Relaxed crystal structures

Sr2Fe2O5 (Fmmm), relaxed in r2SCAN:
{"group": "Fmmm", "cell": {"a": 7.785, "b": 7.977, "c": 15.755}, "sites": [["Sr", "16m", 0, 0.2354, 0.1427], ["Fe", "8d", 0.25, 0, 0.25], ["Fe", "8g", 0.3204, 0, 0], ["O", "8f", 0.25, 0.25, 0.25], ["O", "8h", 0, 0.3335, 0], ["O", "8i", 0, 0, 0.2573], ["O", "16n", 0.23, 0, 0.1091]]}

Sr2Fe2O5 (Fmmm), relaxed in r2SCANh:
{"group": "Fmmm", "cell": {"a": 7.788, "b": 7.971, "c": 15.701}, "sites": [["Sr", "16m", 0, 0.235, 0.1429], ["Fe", "8d", 0.25, 0, 0.25], ["Fe", "8g", 0.3203, 0, 0], ["O", "8f", 0.25, 0.25, 0.25], ["O", "8h", 0, 0.3339, 0], ["O", "8i", 0, 0, 0.2575], ["O", "16n", 0.2293, 0, 0.1093]]}

Sr3Mn2O6 (I4/mmm), relaxed in r2SCAN:
{"group": "I4/mmm", "cell": {"a": 3.793, "c": 20.366}, "sites": [["Sr", "2a", 0, 0, 0], ["Sr", "4e", 0, 0, 0.1839], ["Mn", "4e", 0, 0, 0.4033], ["O", "4e", 0, 0, 0.305], ["O", "8g", 0, 0.5, 0.0847]]}

Sr10Fe10O27 (Pmm2), relaxed in r2SCAN:
{"group": "Pmm2", "cell": {"a": 3.79, "b": 7.752, "c": 19.449}, "sites": [["Sr", "2g", 0, 0.2376, 0], ["Sr", "2g", 0, 0.2355, 0.1971], ["Sr", "2g", 0, 0.2463, 0.3972], ["Sr", "2g", 0, 0.2506, 0.7967], ["Sr", "2g", 0, 0.2556, 0.5935], ["Fe", "1c", 0.5, 0, 0.0981], ["Fe", "1c", 0.5, 0, 0.297], ["Fe", "1c", 0.5, 0, 0.4966], ["Fe", "1c", 0.5, 0, 0.697], ["Fe", "1c", 0.5, 0, 0.8971], ["Fe", "1d", 0.5, 0.5, 0.0902], ["Fe", "1d", 0.5, 0.5, 0.2993], ["Fe", "1d", 0.5, 0.5, 0.4962], ["Fe", "1d", 0.5, 0.5, 0.6956], ["Fe", "1d", 0.5, 0.5, 0.8976], ["O", "1a", 0, 0, 0.0972], ["O", "1a", 0, 0, 0.2956], ["O", "1a", 0, 0, 0.4982], ["O", "1a", 0, 0, 0.8956], ["O", "1b", 0, 0.5, 0.1076], ["O", "1b", 0, 0.5, 0.2775], ["O", "1b", 0, 0.5, 0.4957], ["O", "1b", 0, 0.5, 0.7011], ["O", "1c", 0.5, 0, 0.1967], ["O", "1c", 0.5, 0, 0.3933], ["O", "1c", 0.5, 0, 0.6042], ["O", "1c", 0.5, 0, 0.7917], ["O", "1c", 0.5, 0, 0.9992], ["O", "1d", 0.5, 0.5, 0.3951], ["O", "1d", 0.5, 0.5, 0.5976], ["O", "1d", 0.5, 0.5, 0.8051], ["O", "1d", 0.5, 0.5, 0.9924], ["O", "2h", 0.5, 0.2367, 0.6988], ["O", "2h", 0.5, 0.2476, 0.4963], ["O", "2h", 0.5, 0.2599, 0.1013], ["O", "2h", 0.5, 0.2609, 0.2905], ["O", "2h", 0.5, 0.2636, 0.8984]]}

Sr10Fe10O29 (Pmmm), relaxed in r2SCAN:
{"group": "Pmmm", "cell": {"a": 3.819, "b": 7.715, "c": 19.242}, "sites": [["Sr", "2m", 0, 0.2362, 0], ["Sr", "4u", 0, 0.2462, 0.2015], ["Sr", "4u", 0, 0.2503, 0.4009], ["Fe", "1d", 0.5, 0, 0.5], ["Fe", "1h", 0.5, 0.5, 0.5], ["Fe", "2s", 0.5, 0, 0.1], ["Fe", "2s", 0.5, 0, 0.3015], ["Fe", "2t", 0.5, 0.5, 0.1045], ["Fe", "2t", 0.5, 0.5, 0.301], ["O", "1b", 0.5, 0, 0], ["O", "1c", 0, 0, 0.5], ["O", "1g", 0, 0.5, 0.5], ["O", "2p", 0.5, 0.2521, 0.5], ["O", "2q", 0, 0, 0.1002], ["O", "2q", 0, 0, 0.2992], ["O", "2r", 0, 0.5, 0.0862], ["O", "2r", 0, 0.5, 0.3009], ["O", "2s", 0.5, 0, 0.1969], ["O", "2s", 0.5, 0, 0.401], ["O", "2t", 0.5, 0.5, 0.2012], ["O", "2t", 0.5, 0.5, 0.4018], ["O", "4v", 0.5, 0.2441, 0.2994], ["O", "4v", 0.5, 0.2622, 0.0934]]}

Sr3Ga2O6 (R-3c), relaxed in r2SCAN:
{"group": "R-3c", "cell": {"a": 9.652, "c": 10.723}, "sites": [["Sr", "18e", 0.3676, 0, 0.25], ["Ga", "6a", 0, 0, 0.25], ["Ga", "6b", 0, 0, 0], ["O", "36f", 0.0213, 0.1681, 0.3809]]}
